RaCaPd2O6 (P3m1)

RaCaPd2O6 was derived from RaPdO3 (P63mc; itself a constructed crystal) by replacing 50% of the Ra by Sr in an ordered pattern, then replacing Sr by Ca.

Structure relaxed by r2SCAN in our DFT code. Relaxed separately: the hybrid HSE06 (our DFT code) and PBEsol (our DFT code).

Computing times, on virtual CPUs of a shared AMD EPYC server
Method | k-points | One run
r2SCAN (our DFT code) | 5×5×5 | 48 s on 1 CPU
PBEsol (our DFT code) | 5×5×5 | 36 s on 1 CPU
r2SCAN+D3(BJ) (our DFT code) | 5×5×5 | 34 s on 1 CPU
MS1 (VASP) | 5×5×5 | not given
HSE06 (our DFT code) | 3×3×3 | 98 s on 1 CPU
One run is the wall time to compute the 10-atom cell from scratch, at fixed geometry with those k-points, plus any analysis of its bands, orbitals and charges, which differs between methods. Semilocal runs correct the energies, forces and stresses of HSE06 (our DFT code) for a coarse k-mesh, and a single run's time leaves them out.

Spin-orbit coupling is left out of the properties listed below, though the crystal holds Ra. The HSE06 k-mesh is coarse, which can put its gap about 0.05 eV off.

{"space_group": "P3m1 (No. 156)", "abc_angstrom": [5.707, 5.707, 5.334], "angles": [90, 90, 120], "sites": [["O", "3d", 0.1543, 0.3086, 0.4075], ["O", "3d", 0.3013, 0.1507, 0.917], ["Pd", "1a", 0, 0, 0.1641], ["Pd", "1a", 0, 0, 0.6668], ["Ca", "1b", 0.3333, 0.6667, 0.1261], ["Ra", "1c", 0.6667, 0.3333, 0.5265]]}

At 0 K, r2SCAN finds it unstable, with imaginary vibration at the zone centre (down to 105i cm⁻¹).

Property | Method and value
Band gap (eV) | r2SCAN gives 1.72, HSE06 gives 3.27, PBEsol gives 1.38
Formation energy (eV/atom) | r2SCAN gives −1.528, HSE06 gives −1.339, PBEsol gives −1.441
Volume per atom (Å³) | r2SCAN gives 15.05, HSE06 gives 15.14, PBEsol gives 14.79
Mean static permittivity | r2SCAN gives 14.4, PBEsol gives 14.9
Harmonic-mean electron mass (m_e) | r2SCAN gives 2.644, HSE06 gives 2.470, PBEsol gives 2.611

In r2SCAN the gap is indirect; the valence edge is mainly O p and Pd d; the conduction edge is mainly O p and Pd d.